Relaxed point defects in MgSnO3 (R3c)

Each is one defect in a periodic cell, named by the atoms that it adds and removes. Nearby atoms may have rearranged, and its site needn't be the most stable one. Unless it was free, the lattice is the bulk crystal's, which may come from another functional.

Sn in place of one O atom (Mg16O47Sn17, charge +3, atomic moments summing to 0.8 μB), loosely relaxed in r2SCAN:
80
Lattice="-5.2384 -9.0731 0 -10.4768 0 0 -5.2384 -3.0244 -9.3595" pbc="T T T"
Sn -12.664 -10.665 -9.345
Sn -18.305 -7.568 -9.294
Sn -13.108 -7.488 -9.276
Sn -10.509 -3.057 -9.298
Sn -15.489 -3.1 -9.206
O -16.421 -10.44 -8.396
O -8.965 -9.095 -8.428
O -11.281 -7.854 -8.441
O -16.496 -7.729 -8.386
O -13.869 -5.865 -8.406
O -8.618 -5.901 -8.419
O -11.472 -4.592 -8.428
O -6.325 -4.552 -8.445
O -13.656 -3.207 -8.43
O -14.08 -9.059 -8.323
O -8.688 -3.09 -8.326
Mg -18.299 -10.582 -7.586
Mg -10.448 -6.068 -7.598
Mg -15.704 -6.034 -7.571
Mg -13.318 -10.547 -7.016
Sn -7.839 -4.549 -6.96
Sn -15.766 -9.035 -6.92
Sn -10.44 -9.014 -6.889
Sn -13.043 -4.545 -6.948
O -9.476 -10.621 -6.162
O -17.6 -9.25 -6.123
O -14.907 -7.405 -6.083
O -9.685 -7.35 -6.124
O -12.033 -6.074 -6.094
O -6.758 -6.015 -6.102
O -14.895 -4.666 -6.096
O -9.676 -4.653 -6.091
O -12.292 -2.882 -6.053
O -12.238 -9.25 -5.971
O -7.147 -2.882 -5.976
O -14.777 -10.457 -5.83
Mg -7.833 -7.528 -5.457
Mg -13.088 -7.56 -5.204
Mg -10.483 -3.021 -5.168
Mg -5.252 -3.033 -5.227
Sn -15.663 -6.028 -4.662
Sn -10.493 -6.006 -4.67
Sn -13.085 -1.542 -4.661
Sn -7.856 -1.516 -4.416
O -8.761 -8.943 -3.919
O -6.248 -7.598 -3.875
O -8.629 -6.115 -3.858
O -13.83 -8.895 -3.672
O -11.445 -7.508 -3.682
O -13.858 -6.187 -3.738
O -11.226 -4.383 -3.714
O -5.983 -4.431 -3.687
O -8.91 -3.022 -3.653
O -3.659 -3 -3.742
O -11.32 -1.654 -3.65
O -6.014 -1.702 -3.687
Mg -15.693 -9.06 -2.871
Mg -10.5 -9.116 -2.913
Mg -13.065 -4.518 -2.899
Mg -7.835 -4.524 -2.887
Sn -7.908 -7.58 -2.714
Sn -13.063 -7.521 -2.288
Sn -10.464 -3.036 -2.255
Sn -5.188 -3.021 -2.292
O -6.991 -9 -1.511
O -11.979 -9.03 -1.412
O -14.898 -7.698 -1.419
O -7.062 -6.078 -1.391
O -9.382 -4.55 -1.356
O -4.118 -4.471 -1.397
O -12.258 -3.224 -1.373
O -7.008 -3.237 -1.377
O -9.663 -1.366 -1.375
O -4.437 -1.337 -1.387
O -12.296 -5.91 -1.346
O -9.372 -7.662 -1.221
Mg -5.096 -5.965 -0.681
Mg -2.591 -1.603 -0.607
Mg -7.773 -1.532 -0.568
Mg -10.469 -6.044 -0.523

Sn in place of one O atom (Mg16O47Sn17, charge +1, atomic moments summing to 0.8 μB), loosely relaxed in r2SCAN:
80
Lattice="-5.2384 -9.0731 0 -10.4768 0 0 -5.2384 -3.0244 -9.3595" pbc="T T T"
Sn -18.297 -7.548 -9.321
Sn -13.122 -7.526 -9.304
Sn -10.5 -3.03 -9.337
Sn -12.279 -10.756 -9.249
Sn -15.379 -3.213 -9.134
O -8.893 -9.065 -8.488
O -11.279 -7.739 -8.541
O -16.444 -10.438 -8.405
O -16.512 -7.705 -8.404
O -13.865 -5.865 -8.427
O -8.646 -5.911 -8.439
O -6.343 -4.664 -8.445
O -11.429 -4.596 -8.447
O -13.539 -3.214 -8.438
O -8.685 -3.133 -8.37
O -14.187 -8.979 -8.315
Mg -18.303 -10.554 -7.575
Mg -15.701 -6.057 -7.556
Mg -10.453 -6.104 -7.619
Mg -13.419 -10.505 -7.118
Sn -10.533 -9.114 -6.96
Sn -7.849 -4.562 -6.989
Sn -13.019 -4.547 -6.955
Sn -15.793 -9.011 -6.938
O -9.396 -10.647 -6.114
O -17.598 -9.231 -6.112
O -14.951 -7.387 -6.064
O -9.746 -7.418 -6.137
O -12.055 -6.083 -6.107
O -6.804 -6.033 -6.08
O -14.902 -4.666 -6.126
O -9.679 -4.683 -6.096
O -12.27 -2.898 -6.04
O -7.163 -2.859 -6.048
O -14.834 -10.472 -5.869
O -12.385 -9.232 -5.933
Mg -7.894 -7.552 -5.399
Mg -5.262 -3.02 -5.259
Mg -13.135 -7.541 -5.193
Mg -10.479 -3.041 -5.184
Sn -10.512 -6.04 -4.694
Sn -5.235 -6.032 -4.653
Sn -13.095 -1.531 -4.656
Sn -7.886 -1.473 -4.471
O -8.758 -8.922 -3.904
O -8.668 -6.117 -3.85
O -6.312 -7.564 -3.825
O -13.888 -6.16 -3.763
O -13.897 -8.889 -3.659
O -11.52 -7.517 -3.731
O -11.228 -4.392 -3.739
O -6.01 -4.397 -3.738
O -8.914 -3.01 -3.698
O -3.665 -3.004 -3.747
O -6.035 -1.675 -3.722
O -11.321 -1.646 -3.649
Mg -10.517 -9.072 -2.91
Mg -13.069 -4.512 -2.918
Mg -7.847 -4.515 -2.918
Mg -15.743 -9.024 -2.824
Sn -7.992 -7.551 -2.612
Sn -13.091 -7.515 -2.294
Sn -10.463 -3.031 -2.281
Sn -5.209 -3.001 -2.327
O -7.048 -9.018 -1.548
O -12.026 -9.051 -1.432
O -9.642 -7.686 -1.403
O -14.912 -7.649 -1.449
O -7.057 -6.052 -1.412
O -12.287 -5.886 -1.399
O -9.395 -4.551 -1.392
O -4.111 -4.437 -1.447
O -12.262 -3.2 -1.405
O -7.034 -3.237 -1.437
O -9.632 -1.39 -1.386
O -4.453 -1.346 -1.415
Mg -5.059 -5.905 -0.69
Mg -7.728 -1.564 -0.583
Mg -2.615 -1.587 -0.6
Mg -10.473 -6.053 -0.533

Sn in place of one O atom (Mg16O47Sn17, charge +5, atomic moments summing to 0.7 μB), loosely relaxed in r2SCAN:
80
Lattice="-5.2384 -9.0731 0 -10.4768 0 0 -5.2384 -3.0244 -9.3595" pbc="T T T"
Sn -18.297 -7.568 -9.268
Sn -13.09 -7.457 -9.274
Sn -10.553 -3.073 -9.281
O -16.405 -10.429 -8.409
O -13.949 -9.15 -8.351
O -8.971 -9.082 -8.409
O -11.292 -7.888 -8.426
O -16.455 -7.745 -8.391
O -13.885 -5.85 -8.423
O -8.577 -5.859 -8.397
O -11.52 -4.585 -8.419
O -6.298 -4.42 -8.44
O -13.793 -3.183 -8.439
O -8.673 -3.005 -8.308
Mg -18.322 -10.586 -7.6
Mg -15.699 -6.027 -7.574
Mg -10.447 -6.049 -7.592
Mg -13.287 -10.549 -6.958
Sn -15.778 -9.047 -6.898
Sn -13.069 -4.542 -6.942
Sn -7.84 -4.535 -6.912
Sn -10.415 -8.989 -6.84
O -9.485 -10.622 -6.155
O -17.615 -9.254 -6.132
O -14.885 -7.417 -6.105
O -9.668 -7.314 -6.121
O -12.038 -6.067 -6.094
O -6.733 -6.01 -6.131
O -14.9 -4.67 -6.088
O -9.689 -4.633 -6.107
O -12.3 -2.875 -6.092
O -12.218 -9.256 -5.953
O -7.131 -2.882 -5.958
O -14.771 -10.441 -5.812
Mg -7.816 -7.517 -5.506
Mg -13.074 -7.559 -5.2
Mg -10.495 -3.015 -5.185
Mg -5.244 -3.036 -5.213
Sn -15.646 -6.02 -4.672
Sn -10.494 -6.002 -4.668
Sn -13.095 -1.559 -4.677
Sn -7.838 -1.518 -4.377
O -8.74 -8.957 -3.899
O -6.21 -7.62 -3.908
O -8.604 -6.099 -3.881
O -13.814 -8.885 -3.659
O -11.439 -7.5 -3.668
O -13.878 -6.208 -3.696
O -11.241 -4.39 -3.718
O -5.973 -4.448 -3.67
O -8.916 -3.033 -3.672
O -3.655 -3.007 -3.731
O -5.998 -1.698 -3.664
O -11.345 -1.671 -3.649
Mg -15.67 -9.1 -2.985
Mg -10.488 -9.101 -2.902
Mg -13.076 -4.526 -2.884
Mg -7.829 -4.507 -2.905
Sn -7.857 -7.571 -2.781
Sn -13.068 -7.526 -2.276
Sn -10.466 -3.081 -2.283
Sn -5.175 -3.019 -2.287
O -9.629 -1.404 -1.46
O -11.999 -9.03 -1.396
O -6.924 -8.992 -1.4
O -9.357 -4.575 -1.352
O -4.111 -4.448 -1.36
O -6.996 -3.245 -1.378
O -14.957 -7.733 -1.336
O -9.382 -7.662 -1.284
O -7.045 -6.141 -1.347
O -12.331 -5.917 -1.332
O -12.224 -3.232 -1.334
O -4.44 -1.32 -1.348
Mg -5.099 -5.938 -0.654
Mg -10.508 -6.032 -0.56
Mg -2.603 -1.635 -0.602
Mg -7.772 -1.546 -0.58
Sn -7.693 -7.61 -0.06
Sn -10.287 -0.157 -0.028

Sn in place of one Mg atom (Mg37O114Sn39, charge +2), relaxed in r2SCAN:
190
Lattice="7.8576 10.5853 4.6797 13.096 -1.5122 -4.6797 -5.2384 12.0975 -4.6797" pbc="T T T"
Sn 7.858 10.585 -9.334
Mg 7.856 7.538 -7.607
Mg 5.22 12.111 -7.607
Mg 10.498 12.107 -7.607
Sn 5.211 9.021 -7.018
Sn 10.536 9.075 -7.018
Sn 7.826 13.659 -7.018
O 11.276 4.381 -6.076
O 8.643 6.204 -6.088
O 6.304 7.588 -6.054
O 11.519 7.59 -6.069
O 3.432 8.912 -6.069
O 8.679 8.938 -6.053
O 0.776 10.726 -6.076
O 6.021 10.697 -6.053
O 11.231 10.738 -6.055
O 3.672 12.096 -6.088
O 8.874 12.12 -6.053
O 6.039 13.429 -6.054
O 11.259 13.455 -6.089
O 8.621 15.254 -6.069
O 11.521 16.648 -6.075
Mg 5.224 6.037 -5.227
Mg 10.497 6.048 -5.238
Mg 2.609 10.568 -5.238
Sn 7.858 10.585 -5.2
Mg 13.114 10.578 -5.227
Mg 5.236 15.141 -5.227
Mg 10.467 15.139 -5.238
Sn 10.463 3.037 -4.653
Sn 0.018 12.103 -4.653
Sn 13.092 16.615 -4.653
Sn 7.855 7.46 -4.623
Sn 2.622 7.553 -4.636
Sn 13.102 7.566 -4.636
Sn 5.152 12.15 -4.623
Sn 10.565 12.145 -4.623
Sn 7.85 16.636 -4.636
O 12.323 0.128 -3.707
O 9.433 1.541 -3.73
O 14.656 1.525 -3.72
O 7.057 2.865 -3.73
O 12.282 2.886 -3.744
O 4.461 4.675 -3.726
O 9.694 4.692 -3.739
O 14.938 4.676 -3.728
O 6.799 6.029 -3.72
O 1.574 6.063 -3.73
O 12.041 6.08 -3.732
O -0.8 7.409 -3.728
O 4.447 7.4 -3.735
O 9.665 7.416 -3.735
O 14.915 7.404 -3.729
O -3.387 9.227 -3.72
O 1.865 9.215 -3.732
O 7.124 9.216 -3.748
O 12.321 9.224 -3.735
O -1.022 10.603 -3.745
O 4.209 10.604 -3.736
O 9.411 10.634 -3.749
O 14.675 10.598 -3.726
O -3.431 11.947 -3.706
O 1.835 11.942 -3.738
O 7.039 11.906 -3.748
O 12.332 11.946 -3.72
O -0.762 13.743 -3.73
O 9.699 13.735 -3.736
O 4.442 13.78 -3.72
O 14.944 13.752 -3.731
O 1.572 15.138 -3.731
O 6.805 15.131 -3.735
O 12.043 15.122 -3.739
O 4.438 16.482 -3.725
O 9.667 16.46 -3.731
O 14.902 16.472 -3.729
O 7.084 18.288 -3.73
O 12.314 18.266 -3.744
O 9.436 19.67 -3.729
O 14.681 19.68 -3.707
O 12.304 21.003 -3.719
Mg 2.615 4.533 -2.89
Mg 7.858 4.516 -2.873
Mg 13.094 4.559 -2.897
Mg 0.021 9.063 -2.897
Mg 5.214 9.065 -2.882
Mg 10.495 9.055 -2.882
Mg 15.72 9.07 -2.89
Mg 2.602 13.619 -2.873
Mg 7.864 13.634 -2.882
Mg 13.113 13.619 -2.873
Mg 10.458 18.132 -2.897
Mg 5.238 18.151 -2.89
Sn 7.853 1.515 -2.307
Sn 5.227 6.041 -2.285
Sn 10.475 6.043 -2.295
Sn 15.713 6.047 -2.298
Sn 0 6.051 -2.298
Sn 2.615 10.589 -2.295
Sn 13.108 10.578 -2.285
Sn 0.005 15.124 -2.307
Sn 5.238 15.135 -2.285
Sn 10.482 15.123 -2.295
Sn 15.715 15.116 -2.307
Sn 7.86 19.657 -2.298
Sn 7.857 10.585 -2.163
O 3.665 0.02 -1.389
O 6.044 1.357 -1.396
O 3.384 3.163 -1.383
O 8.632 3.156 -1.386
O 11.524 4.548 -1.396
O 1.042 4.554 -1.39
O 6.283 4.555 -1.382
O 3.413 5.894 -1.388
O 8.658 5.887 -1.394
O 13.896 5.884 -1.389
O 0.767 7.706 -1.389
O 6.021 7.715 -1.412
O 11.245 7.701 -1.393
O 16.488 7.698 -1.39
O 3.667 9.093 -1.392
O 8.908 9.07 -1.397
O 14.142 9.082 -1.388
O 0.796 10.429 -1.397
O 6.02 10.433 -1.398
O 11.262 10.429 -1.412
O 16.522 10.422 -1.383
O 3.388 12.24 -1.394
O 13.867 12.236 -1.383
O 19.104 12.236 -1.39
O 8.645 12.252 -1.398
O 1.037 13.629 -1.385
O 6.291 13.611 -1.412
O 11.526 13.628 -1.394
O 16.756 13.628 -1.395
O 3.423 14.964 -1.383
O 8.661 14.96 -1.393
O 13.904 14.97 -1.386
O 0.774 16.769 -1.396
O 6.018 16.779 -1.388
O 11.253 16.778 -1.397
O 3.667 18.171 -1.382
O 8.91 18.165 -1.389
O 0.805 19.499 -1.389
O 6.042 19.503 -1.39
Mg -0.003 3.028 -0.575
Mg 5.236 3.026 -0.555
Mg 2.612 7.562 -0.551
Mg 13.098 7.554 -0.552
Mg 18.333 7.556 -0.575
Mg 15.715 12.094 -0.555
Mg 2.622 16.635 -0.555
Mg 7.862 16.639 -0.551
Mg 5.243 21.171 -0.575
Mg 7.856 7.542 -0.539
Mg 5.223 12.109 -0.539
Mg 10.495 12.105 -0.539
Sn 2.613 4.54 0.041
Sn 7.858 4.533 0.049
Sn 15.715 9.066 0.041
Sn 2.617 13.611 0.049
Sn 13.099 13.611 0.049
Sn 5.245 18.149 0.041
Sn 5.228 9.063 0.053
Sn 10.49 9.069 0.053
Sn 7.854 13.623 0.053
O 7.084 6.19 0.948
O 4.19 7.569 0.946
O 9.431 7.582 0.949
O 7.057 8.92 0.938
O 12.303 8.917 0.947
O 4.471 10.724 0.949
O 9.7 10.724 0.937
O 6.816 12.111 0.937
O 12.05 12.112 0.948
O 9.672 13.449 0.949
O 4.439 13.453 0.948
O 7.08 15.269 0.947
O 4.427 4.373 0.952
O 14.953 10.721 0.951
O 4.192 16.662 0.951
Mg 5.236 6.044 1.782
Mg 7.858 10.585 1.788
Mg 13.101 10.585 1.782
Mg 5.236 15.126 1.782
Sn 7.857 7.558 2.38
Sn 5.237 12.099 2.38
Sn 10.479 12.098 2.38
O 8.629 9.213 3.291
O 6.284 10.604 3.292
O 8.66 11.939 3.291

Mg in place of one Sn atom (Mg39O114Sn37, charge -2), relaxed in r2SCAN:
190
Lattice="7.8576 10.5853 4.6797 13.096 -1.5122 -4.6797 -5.2384 12.0975 -4.6797" pbc="T T T"
Mg 7.858 10.585 -9.277
Mg 7.843 7.608 -7.606
Mg 5.287 12.086 -7.606
Mg 10.443 12.061 -7.606
Sn 5.269 9.069 -7.011
Sn 10.465 9.101 -7.011
Sn 7.839 13.585 -7.011
O 11.27 4.394 -6.082
O 8.63 6.186 -6.071
O 6.274 7.561 -6.051
O 11.519 7.6 -6.075
O 3.441 8.907 -6.075
O 0.789 10.725 -6.082
O 11.269 10.726 -6.052
O 3.661 12.116 -6.07
O 6.03 13.469 -6.052
O 11.281 13.454 -6.071
O 8.612 15.249 -6.075
O 11.513 16.637 -6.081
O 8.666 8.905 -6.048
O 5.999 10.725 -6.048
O 8.908 12.126 -6.047
Mg 7.858 10.585 -5.255
Mg 5.238 6.045 -5.231
Mg 10.475 6.062 -5.243
Mg 2.632 10.58 -5.243
Mg 13.1 10.587 -5.231
Mg 5.235 15.124 -5.231
Mg 10.466 15.114 -5.243
Sn 7.853 7.561 -4.65
Sn 5.241 12.102 -4.65
Sn 10.479 12.093 -4.65
Sn 10.493 3.022 -4.646
Sn 2.624 7.563 -4.645
Sn 13.092 7.563 -4.645
Sn -0.01 12.084 -4.646
Sn 7.858 16.629 -4.645
Sn 13.09 16.649 -4.646
O 12.34 0.18 -3.707
O 9.434 1.533 -3.736
O 14.698 1.549 -3.717
O 7.055 2.87 -3.732
O 12.299 2.907 -3.74
O 4.467 4.681 -3.735
O 9.707 4.677 -3.735
O 14.952 4.686 -3.732
O 1.578 6.068 -3.73
O 6.816 6.063 -3.725
O 12.052 6.069 -3.732
O -0.799 7.392 -3.732
O 4.436 7.401 -3.725
O 9.67 7.401 -3.729
O 14.909 7.406 -3.73
O -3.388 9.179 -3.717
O 1.85 9.211 -3.732
O 7.086 9.212 -3.725
O 12.326 9.214 -3.726
O -1.013 10.578 -3.741
O 4.194 10.607 -3.73
O 9.433 10.604 -3.725
O 14.666 10.601 -3.735
O -3.394 11.907 -3.707
O 1.816 11.938 -3.735
O 7.054 11.941 -3.725
O 12.294 11.944 -3.724
O -0.77 13.746 -3.736
O 4.463 13.748 -3.725
O 9.709 13.748 -3.729
O 14.941 13.748 -3.732
O 1.578 15.138 -3.733
O 6.811 15.141 -3.726
O 12.05 15.141 -3.735
O 4.439 16.474 -3.734
O 9.671 16.476 -3.732
O 14.908 16.477 -3.735
O 7.085 18.282 -3.73
O 12.287 18.271 -3.74
O 9.42 19.678 -3.732
O 14.628 19.668 -3.707
O 12.262 21.028 -3.717
Mg 2.621 4.533 -2.892
Mg 7.862 4.535 -2.894
Mg 13.104 4.537 -2.894
Mg -0.004 9.066 -2.894
Mg 5.241 9.075 -2.893
Mg 10.474 9.074 -2.893
Mg 15.718 9.076 -2.892
Mg 2.616 13.607 -2.894
Mg 7.859 13.607 -2.893
Mg 13.096 13.614 -2.894
Mg 5.234 18.147 -2.892
Mg 10.473 18.153 -2.894
Sn 7.867 1.504 -2.309
Sn 0 6.034 -2.293
Sn 5.241 6.048 -2.297
Sn 10.474 6.053 -2.303
Sn 15.728 6.056 -2.293
Sn 2.624 10.585 -2.303
Sn 7.858 10.585 -2.3
Sn 13.095 10.588 -2.297
Sn -0.012 15.118 -2.309
Sn 5.237 15.12 -2.297
Sn 10.474 15.118 -2.303
Sn 15.718 15.134 -2.309
Sn 7.844 19.666 -2.293
O 3.679 0.013 -1.405
O 6.052 1.353 -1.392
O 3.409 3.177 -1.405
O 8.627 3.166 -1.393
O 1.041 4.538 -1.389
O 6.284 4.549 -1.391
O 11.516 4.563 -1.387
O 3.42 5.896 -1.394
O 8.654 5.892 -1.396
O 13.901 5.892 -1.394
O 0.772 7.698 -1.394
O 6.009 7.701 -1.391
O 11.249 7.706 -1.393
O 16.504 7.705 -1.389
O 3.668 9.087 -1.393
O 8.903 9.084 -1.4
O 14.137 9.087 -1.394
O 0.812 10.428 -1.387
O 6.035 10.431 -1.4
O 11.279 10.427 -1.39
O 16.497 10.437 -1.405
O 3.395 12.242 -1.396
O 8.635 12.241 -1.4
O 13.872 12.241 -1.391
O 19.103 12.253 -1.406
O 1.048 13.629 -1.392
O 6.284 13.628 -1.39
O 11.524 13.622 -1.396
O 16.755 13.637 -1.392
O 3.416 14.966 -1.391
O 8.655 14.962 -1.393
O 13.898 14.961 -1.393
O 0.766 16.765 -1.392
O 6.016 16.773 -1.394
O 11.244 16.765 -1.387
O 3.666 18.142 -1.405
O 8.9 18.166 -1.393
O 0.791 19.49 -1.406
O 6.028 19.513 -1.389
Mg 5.239 3.016 -0.555
Mg 15.722 12.102 -0.555
Mg 2.612 16.638 -0.555
Mg -0.002 2.923 -0.535
Mg 2.621 7.564 -0.549
Mg 7.855 7.564 -0.541
Mg 13.092 7.561 -0.549
Mg 18.423 7.61 -0.536
Mg 5.243 12.098 -0.541
Mg 10.475 12.093 -0.541
Mg 7.859 16.631 -0.549
Mg 5.151 21.223 -0.535
Sn 2.618 4.534 0.036
Sn 7.858 4.54 0.042
Sn 15.718 9.073 0.035
Sn 2.622 13.608 0.042
Sn 13.093 13.608 0.042
Sn 5.237 18.149 0.035
Sn 5.249 9.084 0.051
Sn 10.462 9.077 0.051
Sn 7.862 13.595 0.051
O 4.446 4.387 0.938
O 4.195 7.581 0.942
O 9.435 7.552 0.92
O 7.061 8.92 0.939
O 12.291 8.915 0.943
O 4.443 10.736 0.92
O 9.698 10.729 0.939
O 14.932 10.729 0.938
O 6.814 12.107 0.939
O 9.695 13.468 0.92
O 7.088 15.26 0.943
O 4.196 16.639 0.938
O 7.091 6.19 0.952
O 12.048 12.118 0.952
O 4.434 13.448 0.953
Mg 5.246 6.054 1.788
Mg 13.088 10.589 1.788
Mg 5.239 15.113 1.788
Mg 7.857 10.585 1.93
Sn 7.87 7.581 2.396
Sn 5.25 12.077 2.396
Sn 10.453 12.098 2.396
O 8.618 9.184 3.269
O 6.264 10.628 3.269
O 8.691 11.944 3.27
